Relaxed crystal structures

Ti2VB6 (P6/mmm), relaxed in r2SCAN:
{"group": "P6/mmm", "cell": {"a": 5.217, "c": 3.15}, "sites": [["V", "1a", 0, 0, 0], ["Ti", "2c", "1/3", "2/3", 0], ["B", "6k", 0.3317, 0, 0.5]]}

VCrB8 (P2/m), relaxed in r2SCAN:
{"group": "P2/m", "cell": {"a": 4.78, "b": 2.87, "c": 5.496, "beta": 89.92}, "sites": [["V", "1a", 0, 0, 0], ["Cr", "1h", 0.5, 0.5, 0.5], ["B", "2m", 0.171, 0, 0.6372], ["B", "2m", 0.2231, 0, 0.3243], ["B", "2n", 0.3328, 0.5, 0.1387], ["B", "2n", 0.2813, 0.5, 0.8212]]}

VMnB8 (P2/m), relaxed in r2SCAN:
{"group": "P2/m", "cell": {"a": 4.725, "b": 2.882, "c": 5.453, "beta": 89.94}, "sites": [["V", "1a", 0, 0, 0], ["Mn", "1h", 0.5, 0.5, 0.5], ["B", "2m", 0.1649, 0, 0.6324], ["B", "2m", 0.2292, 0, 0.3206], ["B", "2n", 0.3389, 0.5, 0.1323], ["B", "2n", 0.2754, 0.5, 0.8168]]}

VMnB8 (C2/m), relaxed in r2SCAN:
{"group": "C2/m", "cell": {"a": 6.182, "b": 4.761, "c": 5.741, "beta": 117.82}, "sites": [["V", "2a", 0, 0, 0], ["Mn", "2c", 0, 0, 0.5], ["B", "8j", 0.3428, 0.1948, 0.1731], ["B", "8j", 0.3403, 0.1967, 0.6691]]}

MgV2B6 (P6/mmm), relaxed in r2SCAN:
{"group": "P6/mmm", "cell": {"a": 5.191, "c": 3.146}, "sites": [["Mg", "1a", 0, 0, 0], ["V", "2c", "1/3", "2/3", 0], ["B", "6k", 0.3359, 0, 0.5]]}

V2AlB6 (P6/mmm), relaxed in r2SCAN:
{"group": "P6/mmm", "cell": {"a": 5.155, "c": 3.09}, "sites": [["Al", "1a", 0, 0, 0], ["V", "2c", "1/3", "2/3", 0], ["B", "6k", 0.3331, 0, 0.5]]}

MgVB4 (Pmmm), no spin, relaxed in r2SCAN:
{"group": "Pmmm", "cell": {"a": 3.005, "b": 5.279, "c": 3.178}, "sites": [["Mg", "1a", 0, 0, 0], ["V", "1f", 0.5, 0.5, 0], ["B", "2n", 0, 0.3374, 0.5], ["B", "2p", 0.5, 0.1736, 0.5]]}

MgVB4 (Immm), no spin, relaxed in r2SCAN:
{"group": "Immm", "cell": {"a": 2.992, "b": 5.225, "c": 6.487}, "sites": [["V", "2a", 0, 0, 0], ["Mg", "2c", 0.5, 0.5, 0], ["B", "8l", 0, 0.3361, 0.2521]]}

Ti2VB6 (P6/mmm), relaxed in r2SCAN:
{"group": "P6/mmm", "cell": {"a": 3.013, "c": 9.446}, "sites": [["V", "1a", 0, 0, 0], ["Ti", "2e", 0, 0, 0.3283], ["B", "4h", "1/3", "2/3", 0.1603], ["B", "2d", "1/3", "2/3", 0.5]]}

Mg2VB6 (P6/mmm), relaxed in r2SCAN:
{"group": "P6/mmm", "cell": {"a": 5.267, "c": 3.278}, "sites": [["V", "1a", 0, 0, 0], ["Mg", "2c", "1/3", "2/3", 0], ["B", "6k", 0.3265, 0, 0.5]]}
